Relaxed structures from a DFT study of Zn on Al's site at the 1/2⟨110⟩ edge dislocation in Al (Fm-3m)

They can include metastable forms and reference structures, such as a clean host or a free molecule. Learned potentials proposed many of the starting structures, and made any amorphous part.

The defect in the dipole's cell (Al743Zn), relaxed in PBEsol with the first 502 atoms held:
744
Lattice="44.2214 0 0 0.0733 27.8419 2.4589 0 0 9.8355" pbc="T T T"
Al 5.705 1.381 0.748
Al 17.616 1.38 0.744
Al 8.663 1.494 0.717
Al 11.652 1.538 0.703
Al 14.649 1.497 0.713
Al 26.454 0.918 0.82
Al 23.516 1.069 0.798
Al 2.763 1.239 0.775
Al 20.571 1.227 0.774
Al 23.913 7.932 0.781
Al 21.132 8.079 0.795
Al 18.395 8.247 0.841
Al 4.997 8.258 0.827
Al 7.69 8.405 0.917
Al 15.707 8.394 0.939
Al 10.361 8.413 1.019
Al 13.035 8.398 1.031
Al 7.086 3.719 1.524
Al 16.238 3.718 1.517
Al 10.112 3.793 1.476
Al 13.195 3.79 1.47
Al 25.085 3.265 1.61
Al 22.164 3.411 1.589
Al 4.118 3.578 1.564
Al 19.221 3.568 1.561
Al 25.406 10.202 1.598
Al 22.637 10.352 1.61
Al 3.505 10.539 1.625
Al 19.889 10.521 1.634
Al 28.343 17.11 1.567
Al 25.61 17.272 1.602
Al 22.864 17.443 1.628
Al 0.529 17.454 1.637
Al 3.306 17.599 1.646
Al 20.097 17.596 1.641
Al 6.101 17.719 1.649
Al 17.312 17.719 1.646
Al 8.904 17.8 1.65
Al 11.71 17.828 1.65
Al 14.514 17.8 1.649
Al 6.241 10.697 1.658
Al 17.155 10.689 1.668
Al 8.977 10.79 1.696
Al 11.7 10.8 1.716
Al 14.421 10.78 1.704
Al 11.655 6.036 2.095
Al 8.524 6.027 2.199
Al 14.783 6.018 2.173
Al 32.456 19.421 2.204
Al 35.13 19.397 2.23
Al 5.454 5.922 2.335
Al 17.883 5.912 2.322
Al 29.784 19.413 2.287
Al 37.802 19.424 2.337
Al 23.745 5.62 2.411
Al 20.845 5.761 2.386
Al 24.095 12.63 2.425
Al 21.346 12.799 2.448
Al 27.1 19.546 2.389
Al 40.5 19.578 2.42
Al 24.37 19.717 2.442
Al 1.468 26.739 2.443
Al 22.008 26.727 2.445
Al 4.394 26.88 2.424
Al 19.069 26.879 2.423
Al 7.321 27.003 2.404
Al 16.133 27.007 2.401
Al 4.802 12.976 2.467
Al 18.598 12.964 2.473
Al 7.563 13.094 2.491
Al 10.326 13.146 2.512
Al 13.083 13.143 2.515
Al 15.841 13.085 2.497
Al 43.249 19.729 2.456
Al 1.818 19.867 2.466
Al 21.592 19.866 2.459
Al 4.633 19.992 2.464
Al 18.784 19.995 2.46
Al 7.463 20.091 2.46
Al 10.297 20.148 2.455
Al 13.13 20.15 2.454
Al 15.961 20.096 2.456
Al 27.911 26.417 2.5
Al 24.955 26.569 2.469
Al 22.045 1.147 3.245
Al 4.233 1.311 3.221
Al 19.095 1.305 3.219
Al 7.181 1.444 3.191
Al 16.135 1.446 3.186
Al 10.153 1.526 3.166
Al 13.155 1.528 3.164
Al 22.517 8.003 3.244
Al 25.527 14.91 3.235
Al 24.986 0.992 3.268
Al 19.757 8.16 3.271
Al 6.349 8.34 3.325
Al 17.047 8.333 3.343
Al 22.78 15.08 3.26
Al 20.027 15.244 3.281
Al 3.373 15.255 3.282
Al 6.145 15.385 3.292
Al 17.263 15.379 3.293
Al 8.927 15.467 3.3
Al 11.709 15.494 3.305
Al 14.488 15.464 3.302
Al 26.151 21.96 3.344
Al 41.551 21.98 3.324
Al 0.233 22.114 3.297
Al 23.22 22.108 3.301
Al 3.112 22.243 3.283
Al 20.329 22.245 3.282
Al 5.983 22.359 3.272
Al 8.851 22.444 3.263
Al 14.583 22.448 3.261
Al 17.453 22.364 3.269
Al 11.717 22.477 3.258
Al 9.027 8.428 3.433
Al 38.572 21.845 3.403
Al 11.697 8.394 3.499
Al 14.37 8.41 3.452
Al 29.195 21.825 3.464
Al 32.335 21.783 3.596
Al 35.453 21.777 3.557
Al 11.652 3.796 3.923
Al 20.697 3.488 4.035
Al 17.735 3.647 4
Al 5.596 3.651 4.005
Al 8.59 3.769 3.958
Al 14.726 3.768 3.95
Al 29.711 17.058 4.007
Al 26.977 17.185 4.044
Al 23.627 3.337 4.059
Al 24.019 10.274 4.062
Al 21.261 10.434 4.079
Al 4.874 10.62 4.099
Al 18.521 10.609 4.109
Al 15.787 10.747 4.146
Al 7.609 10.757 4.136
Al 24.239 17.359 4.075
Al 43.371 17.377 4.088
Al 1.915 17.529 4.102
Al 21.483 17.522 4.095
Al 4.702 17.663 4.107
Al 18.706 17.662 4.103
Al 7.502 17.765 4.108
Al 10.307 17.821 4.109
Al 13.113 17.821 4.108
Al 15.914 17.766 4.107
Al 39.931 24.183 4.148
Al 24.828 24.307 4.126
Al 42.873 24.327 4.119
Al 1.567 24.467 4.101
Al 21.895 24.46 4.102
Al 4.472 24.598 4.084
Al 18.979 24.6 4.082
Al 7.372 24.71 4.068
Al 16.072 24.715 4.065
Al 10.271 24.779 4.057
Al 13.17 24.782 4.056
Al 10.341 10.801 4.169
Al 13.059 10.794 4.173
Al 30.812 24.04 4.214
Al 33.891 24.019 4.233
Al 27.795 24.149 4.164
Al 36.945 24.056 4.194
Al 10.096 6.039 4.586
Al 13.213 6.032 4.57
Al 6.968 5.985 4.738
Al 16.353 5.978 4.715
Al 31.12 19.407 4.694
Al 33.794 19.418 4.661
Al 36.464 19.389 4.739
Al 19.376 5.836 4.822
Al 3.973 5.853 4.828
Al 28.445 19.463 4.802
Al 39.144 19.496 4.844
Al 11.724 27.094 4.846
Al 25.187 5.554 4.878
Al 22.299 5.689 4.859
Al 25.473 12.552 4.875
Al 22.72 12.714 4.894
Al 3.424 12.899 4.914
Al 19.973 12.884 4.919
Al 6.181 13.042 4.938
Al 17.221 13.032 4.944
Al 25.742 19.634 4.881
Al 41.868 19.656 4.902
Al 0.419 19.799 4.922
Al 22.986 19.793 4.912
Al 3.223 19.931 4.925
Al 20.191 19.933 4.919
Al 6.047 20.046 4.921
Al 17.374 20.05 4.917
Al 8.88 20.126 4.916
Al 14.546 20.129 4.914
Al 11.713 20.156 4.913
Al 26.432 26.49 4.943
Al 23.481 26.648 4.915
Al 44.226 26.667 4.911
Al 2.931 26.811 4.892
Al 20.538 26.804 4.893
Al 5.857 26.946 4.872
Al 17.601 26.947 4.871
Al 8.787 27.05 4.854
Al 14.664 27.054 4.852
Al 8.945 13.128 4.961
Al 14.462 13.121 4.967
Al 11.705 13.151 4.976
Al 29.393 26.355 4.975
Al 8.663 1.494 5.635
Al 11.652 1.538 5.621
Al 14.649 1.497 5.631
Al 26.454 0.919 5.738
Al 23.516 1.069 5.716
Al 2.763 1.239 5.692
Al 20.571 1.227 5.692
Al 5.705 1.381 5.666
Al 17.616 1.38 5.662
Al 23.913 7.932 5.698
Al 21.132 8.079 5.712
Al 4.997 8.258 5.745
Al 26.903 14.833 5.681
Al 24.154 14.994 5.707
Al 1.99 15.178 5.734
Al 21.405 15.164 5.73
Al 4.758 15.325 5.746
Al 18.647 15.317 5.747
Al 1.674 22.179 5.749
Al 21.772 22.178 5.749
Al 4.548 22.304 5.736
Al 18.89 22.308 5.734
Al 7.418 22.407 5.726
Al 16.018 22.412 5.723
Al 10.284 22.468 5.719
Al 13.15 22.47 5.718
Al 18.395 8.247 5.759
Al 7.69 8.405 5.835
Al 7.536 15.433 5.756
Al 15.876 15.428 5.757
Al 10.318 15.488 5.762
Al 13.099 15.486 5.763
Al 27.652 21.885 5.85
Al 40.076 21.911 5.812
Al 24.678 22.036 5.776
Al 43.008 22.048 5.767
Al 10.361 8.413 5.937
Al 13.035 8.397 5.948
Al 15.707 8.394 5.856
Al 37.025 21.797 5.938
Al 30.769 21.792 6.005
Al 33.892 21.778 6.059
Al 7.086 3.719 6.442
Al 16.238 3.718 6.435
Al 10.112 3.792 6.393
Al 13.195 3.789 6.388
Al 25.085 3.265 6.528
Al 22.164 3.411 6.507
Al 4.118 3.578 6.481
Al 19.221 3.568 6.479
Al 25.406 10.202 6.516
Al 22.637 10.352 6.528
Al 3.505 10.539 6.543
Al 28.343 17.11 6.485
Al 25.61 17.272 6.52
Al 22.864 17.443 6.545
Al 20.435 24.532 6.55
Al 5.922 24.658 6.534
Al 17.525 24.662 6.532
Al 8.822 24.752 6.52
Al 11.72 24.79 6.514
Al 14.621 24.756 6.518
Al 19.889 10.521 6.552
Al 6.241 10.697 6.576
Al 17.155 10.689 6.586
Al 8.977 10.79 6.614
Al 11.7 10.8 6.634
Al 14.421 10.78 6.622
Al 0.529 17.454 6.555
Al 3.306 17.599 6.564
Al 20.097 17.596 6.559
Al 6.101 17.719 6.567
Al 17.312 17.719 6.564
Al 8.904 17.8 6.567
Al 11.71 17.828 6.567
Al 14.514 17.8 6.566
Al 29.296 24.082 6.648
Al 38.444 24.113 6.628
Al 26.307 24.227 6.601
Al 41.407 24.255 6.591
Al 0.112 24.398 6.568
Al 23.359 24.385 6.572
Al 3.02 24.534 6.551
Al 32.348 24.023 6.691
Al 35.428 24.026 6.677
Al 11.655 6.036 7.013
Al 8.525 6.027 7.116
Al 14.782 6.018 7.09
Al 32.456 19.421 7.122
Al 35.13 19.397 7.148
Al 17.883 5.912 7.24
Al 29.784 19.413 7.205
Al 23.745 5.62 7.328
Al 20.845 5.761 7.304
Al 5.454 5.922 7.253
Al 24.095 12.63 7.343
Al 37.801 19.424 7.254
Al 27.1 19.546 7.307
Al 40.499 19.578 7.338
Al 4.394 26.88 7.342
Al 19.069 26.879 7.341
Al 7.321 27.003 7.321
Al 16.133 27.007 7.319
Al 10.255 27.081 7.307
Al 13.195 27.084 7.307
Al 21.346 12.799 7.365
Al 4.802 12.976 7.385
Al 18.598 12.964 7.391
Al 7.563 13.094 7.408
Al 10.326 13.146 7.43
Al 13.083 13.143 7.433
Al 15.841 13.085 7.415
Al 24.37 19.717 7.36
Al 43.249 19.729 7.374
Al 1.818 19.867 7.383
Al 21.592 19.866 7.376
Al 4.633 19.992 7.382
Al 18.784 19.995 7.377
Al 7.463 20.091 7.377
Al 10.297 20.148 7.373
Al 13.13 20.15 7.372
Al 15.961 20.096 7.374
Al 27.911 26.417 7.418
Al 24.955 26.569 7.387
Al 1.468 26.739 7.361
Al 22.008 26.727 7.363
Al 4.233 1.311 8.139
Al 19.095 1.305 8.136
Al 7.181 1.444 8.108
Al 16.135 1.446 8.104
Al 10.153 1.526 8.083
Al 13.154 1.528 8.081
Al 24.986 0.992 8.185
Al 22.045 1.147 8.163
Al 22.518 8.003 8.161
Al 19.757 8.159 8.188
Al 6.349 8.34 8.242
Al 25.527 14.91 8.153
Al 22.78 15.08 8.178
Al 20.027 15.244 8.198
Al 3.373 15.255 8.199
Al 6.145 15.385 8.21
Al 17.263 15.379 8.211
Al 8.927 15.467 8.218
Al 11.709 15.494 8.223
Al 14.488 15.464 8.22
Al 41.551 21.98 8.242
Al 0.233 22.114 8.215
Al 23.22 22.108 8.219
Al 3.112 22.243 8.201
Al 20.329 22.245 8.2
Al 5.983 22.359 8.19
Al 8.851 22.444 8.18
Al 14.583 22.448 8.178
Al 17.453 22.364 8.187
Al 11.717 22.477 8.176
Al 17.047 8.334 8.26
Al 38.571 21.845 8.321
Al 26.151 21.96 8.262
Al 9.026 8.428 8.35
Al 11.697 8.394 8.416
Al 14.37 8.41 8.369
Al 29.195 21.825 8.382
Al 32.335 21.783 8.514
Al 35.454 21.777 8.475
Al 11.652 3.796 8.841
Al 17.735 3.647 8.917
Al 5.597 3.651 8.922
Al 8.59 3.769 8.875
Al 14.726 3.768 8.867
Al 29.711 17.058 8.924
Al 23.627 3.337 8.976
Al 20.697 3.488 8.953
Al 24.019 10.274 8.979
Al 21.261 10.434 8.996
Al 4.874 10.62 9.017
Al 18.522 10.609 9.026
Al 26.977 17.185 8.961
Al 24.239 17.359 8.993
Al 43.371 17.377 9.005
Al 1.915 17.529 9.019
Al 21.483 17.522 9.012
Al 4.702 17.663 9.024
Al 18.706 17.662 9.021
Al 7.502 17.765 9.025
Al 10.307 17.821 9.026
Al 13.113 17.821 9.025
Al 15.914 17.766 9.024
Al 24.828 24.307 9.044
Al 42.874 24.327 9.037
Al 1.567 24.467 9.018
Al 21.895 24.46 9.019
Al 4.472 24.598 9.001
Al 18.979 24.6 8.999
Al 7.372 24.71 8.985
Al 16.072 24.715 8.983
Al 10.271 24.779 8.975
Al 13.17 24.782 8.974
Al 15.787 10.747 9.063
Al 7.609 10.757 9.053
Al 10.341 10.801 9.086
Al 13.059 10.794 9.09
Al 30.812 24.04 9.132
Al 27.795 24.149 9.081
Al 36.945 24.057 9.111
Al 39.931 24.182 9.066
Al 33.891 24.019 9.151
Al 10.095 6.039 9.503
Al 13.213 6.032 9.488
Al 16.352 5.978 9.631
Al 31.12 19.407 9.612
Al 33.794 19.418 9.578
Al 19.376 5.836 9.739
Al 3.973 5.853 9.745
Al 6.968 5.985 9.654
Al 36.464 19.389 9.656
Al 28.445 19.463 9.719
Al 25.187 5.554 9.795
Al 22.299 5.689 9.777
Al 25.473 12.552 9.792
Al 22.72 12.714 9.812
Al 3.424 12.899 9.832
Al 19.973 12.884 9.837
Al 39.145 19.496 9.761
Al 25.742 19.634 9.798
Al 41.868 19.656 9.819
Al 0.419 19.799 9.839
Al 22.986 19.793 9.829
Al 3.223 19.932 9.842
Al 20.191 19.933 9.836
Al 6.047 20.046 9.838
Al 17.374 20.05 9.834
Al 8.88 20.126 9.833
Al 14.546 20.129 9.831
Al 11.713 20.156 9.83
Al 23.481 26.648 9.833
Al 44.226 26.667 9.828
Al 2.931 26.811 9.81
Al 20.538 26.804 9.81
Al 5.857 26.946 9.79
Al 17.601 26.948 9.788
Al 8.787 27.05 9.771
Al 11.724 27.094 9.764
Al 14.664 27.054 9.77
Al 6.181 13.042 9.855
Al 17.221 13.032 9.861
Al 8.945 13.128 9.878
Al 14.462 13.122 9.884
Al 11.705 13.151 9.893
Al 29.393 26.355 9.893
Al 26.432 26.49 9.86
Al 26.903 14.833 10.599
Al 24.154 14.994 10.624
Al 21.405 15.164 10.648
Al 7.418 22.407 10.643
Al 16.018 22.412 10.64
Al 10.284 22.468 10.636
Al 13.15 22.47 10.635
Al 1.99 15.178 10.651
Al 4.758 15.325 10.664
Al 18.647 15.317 10.664
Al 7.536 15.433 10.673
Al 15.876 15.428 10.674
Al 10.318 15.488 10.68
Al 13.099 15.486 10.681
Al 40.076 21.911 10.729
Al 24.677 22.036 10.693
Al 43.008 22.048 10.684
Al 1.674 22.179 10.666
Al 21.772 22.178 10.667
Al 4.548 22.304 10.654
Al 18.89 22.308 10.651
Al 27.652 21.885 10.767
Al 30.769 21.792 10.922
Al 37.025 21.797 10.855
Al 33.892 21.778 10.976
Al 17.525 24.662 11.449
Al 8.822 24.751 11.437
Al 11.72 24.79 11.431
Al 14.621 24.756 11.435
Al 38.444 24.113 11.545
Al 26.307 24.227 11.519
Al 41.407 24.255 11.508
Al 0.112 24.398 11.485
Al 23.359 24.385 11.489
Al 3.02 24.534 11.468
Al 20.435 24.532 11.468
Al 5.922 24.658 11.452
Al 32.348 24.023 11.608
Al 35.428 24.026 11.594
Al 29.296 24.082 11.565
Al 10.255 27.081 12.225
Al 13.195 27.084 12.224
Al 29.391 0.795 0.841
Al 38.201 0.827 0.835
Al 41.127 0.954 0.814
Al 44.054 1.095 0.795
Al 29.551 7.71 0.784
Al 32.384 7.662 0.787
Al 35.22 7.671 0.795
Al 38.042 7.734 0.788
Al 26.725 7.806 0.781
Al 40.872 7.838 0.776
Al 43.688 7.965 0.775
Al 2.253 8.105 0.787
Al 32.329 0.728 0.852
Al 35.269 0.741 0.85
Al 31.077 17.03 1.533
Al 33.796 17.014 1.525
Al 36.522 17.032 1.549
Al 33.799 3.029 1.644
Al 27.995 3.139 1.628
Al 30.899 3.052 1.64
Al 36.697 3.076 1.638
Al 39.594 3.175 1.622
Al 42.498 3.299 1.604
Al 1.187 3.436 1.588
Al 30.994 10.007 1.592
Al 33.797 9.987 1.591
Al 36.603 10.015 1.596
Al 28.194 10.083 1.594
Al 39.405 10.109 1.592
Al 42.197 10.232 1.596
Al 0.751 10.38 1.605
Al 39.257 17.136 1.587
Al 41.995 17.297 1.618
Al 32.367 5.343 2.44
Al 29.498 5.394 2.436
Al 35.234 5.36 2.441
Al 38.09 5.43 2.435
Al 26.626 5.493 2.426
Al 40.964 5.528 2.42
Al 43.841 5.653 2.407
Al 2.512 5.784 2.388
Al 32.407 12.324 2.396
Al 35.187 12.329 2.398
Al 29.628 12.376 2.401
Al 37.968 12.392 2.405
Al 26.855 12.482 2.41
Al 40.744 12.506 2.414
Al 43.511 12.656 2.427
Al 2.047 12.819 2.445
Al 30.881 26.309 2.529
Al 33.88 26.279 2.536
Al 36.865 26.333 2.519
Al 39.82 26.452 2.488
Al 42.76 26.595 2.462
Al 1.297 1.166 3.244
Al 30.969 7.679 3.245
Al 33.808 7.659 3.245
Zn 36.631 7.694 3.243
Al 28.137 7.753 3.241
Al 39.452 7.783 3.236
Al 25.317 7.866 3.239
Al 42.281 7.9 3.233
Al 0.863 8.034 3.237
Al 31.04 14.687 3.189
Al 33.797 14.663 3.183
Al 36.557 14.695 3.2
Al 28.28 14.768 3.211
Al 39.32 14.788 3.223
Al 42.077 14.936 3.247
Al 33.8 0.724 3.311
Al 30.859 0.752 3.307
Al 36.736 0.776 3.302
Al 27.923 0.852 3.29
Al 39.664 0.887 3.283
Al 42.591 1.023 3.263
Al 3.631 8.178 3.261
Al 0.611 15.098 3.267
Al 2.649 3.506 4.036
Al 35.206 9.989 4.046
Al 38.002 10.054 4.048
Al 32.438 17.018 3.984
Al 35.156 17.015 3.992
Al 37.89 17.071 4.027
Al 32.35 3.031 4.101
Al 35.248 3.044 4.099
Al 29.448 3.09 4.094
Al 38.145 3.121 4.087
Al 26.541 3.199 4.078
Al 41.046 3.234 4.071
Al 43.952 3.367 4.055
Al 29.594 10.039 4.052
Al 32.398 9.989 4.05
Al 26.799 10.138 4.054
Al 40.802 10.167 4.052
Al 43.587 10.305 4.058
Al 2.13 10.458 4.072
Al 40.625 17.215 4.063
Al 33.797 5.34 4.899
Al 28.063 5.439 4.89
Al 30.933 5.362 4.897
Al 36.663 5.388 4.889
Al 39.532 5.471 4.885
Al 42.402 5.59 4.872
Al 1.063 5.718 4.858
Al 31.016 12.343 4.856
Al 33.797 12.318 4.853
Al 28.24 12.422 4.863
Al 36.578 12.354 4.857
Al 39.357 12.442 4.867
Al 42.129 12.579 4.878
Al 0.669 12.738 4.894
Al 41.292 26.523 4.933
Al 32.377 26.283 4.994
Al 35.378 26.295 4.989
Al 38.345 26.386 4.963
Al 32.419 14.668 5.642
Al 35.176 14.671 5.648
Al 41.128 0.953 5.731
Al 44.053 1.095 5.712
Al 29.551 7.71 5.702
Al 32.384 7.663 5.704
Al 35.219 7.672 5.695
Al 38.042 7.735 5.688
Al 26.725 7.805 5.698
Al 40.873 7.839 5.693
Al 43.688 7.966 5.693
Al 2.253 8.104 5.704
Al 29.66 14.719 5.658
Al 37.939 14.732 5.67
Al 40.7 14.857 5.694
Al 43.454 15.017 5.716
Al 32.329 0.728 5.769
Al 35.269 0.741 5.767
Al 29.391 0.796 5.758
Al 38.201 0.827 5.751
Al 33.796 17.014 6.443
Al 27.996 3.14 6.546
Al 39.595 3.174 6.539
Al 42.497 3.299 6.522
Al 1.187 3.436 6.505
Al 30.993 10.008 6.51
Al 33.799 9.986 6.507
Al 36.603 10.024 6.508
Al 28.194 10.083 6.512
Al 39.405 10.109 6.508
Al 42.199 10.234 6.513
Al 0.752 10.38 6.523
Al 31.077 17.03 6.451
Al 36.521 17.03 6.467
Al 39.257 17.136 6.505
Al 41.995 17.296 6.536
Al 33.799 3.029 6.561
Al 30.9 3.053 6.558
Al 36.697 3.076 6.553
Al 38.096 5.423 7.348
Al 26.626 5.493 7.343
Al 40.966 5.528 7.338
Al 43.841 5.653 7.325
Al 2.512 5.784 7.305
Al 32.406 12.324 7.313
Al 35.187 12.33 7.313
Al 29.627 12.376 7.318
Al 37.968 12.392 7.32
Al 26.856 12.481 7.327
Al 40.745 12.506 7.331
Al 43.511 12.657 7.345
Al 32.366 5.343 7.358
Al 29.498 5.394 7.353
Al 35.23 5.355 7.356
Al 2.047 12.819 7.362
Al 30.88 26.309 7.447
Al 36.865 26.333 7.437
Al 39.821 26.451 7.406
Al 42.76 26.595 7.38
Al 33.879 26.278 7.454
Al 31.04 14.686 8.107
Al 33.796 14.664 8.101
Al 36.557 14.693 8.117
Al 28.281 14.768 8.128
Al 39.321 14.788 8.141
Al 33.799 0.724 8.229
Al 30.86 0.753 8.224
Al 36.736 0.777 8.22
Al 27.923 0.852 8.207
Al 39.665 0.887 8.201
Al 42.59 1.023 8.18
Al 1.297 1.166 8.162
Al 30.966 7.679 8.162
Al 33.8 7.66 8.163
Al 36.631 7.697 8.159
Al 28.136 7.753 8.159
Al 39.46 7.783 8.154
Al 25.317 7.866 8.156
Al 42.284 7.9 8.151
Al 0.864 8.034 8.155
Al 3.632 8.178 8.178
Al 42.077 14.935 8.165
Al 0.611 15.098 8.185
Al 32.437 17.019 8.902
Al 35.156 17.015 8.91
Al 37.889 17.071 8.945
Al 32.349 3.031 9.02
Al 35.248 3.043 9.019
Al 29.447 3.089 9.011
Al 38.146 3.119 9.007
Al 26.541 3.199 8.996
Al 41.047 3.235 8.989
Al 43.952 3.366 8.972
Al 2.649 3.506 8.953
Al 29.593 10.039 8.97
Al 32.396 9.989 8.968
Al 35.201 9.996 8.968
Al 26.799 10.138 8.972
Al 38.005 10.059 8.968
Al 40.803 10.167 8.97
Al 43.588 10.305 8.976
Al 2.13 10.458 8.99
Al 40.625 17.215 8.981
Al 33.798 5.341 9.818
Al 28.062 5.438 9.808
Al 30.931 5.361 9.815
Al 36.663 5.38 9.813
Al 39.53 5.472 9.804
Al 42.404 5.588 9.79
Al 1.063 5.718 9.776
Al 31.017 12.343 9.774
Al 33.797 12.32 9.771
Al 28.24 12.422 9.781
Al 36.578 12.352 9.777
Al 39.357 12.443 9.785
Al 42.128 12.578 9.797
Al 0.668 12.737 9.812
Al 32.377 26.283 9.912
Al 35.377 26.296 9.907
Al 38.345 26.386 9.88
Al 41.292 26.522 9.85
Al 29.661 14.719 10.576
Al 32.418 14.668 10.56
Al 35.176 14.671 10.566
Al 37.939 14.732 10.588
Al 40.7 14.857 10.612
Al 43.454 15.016 10.634
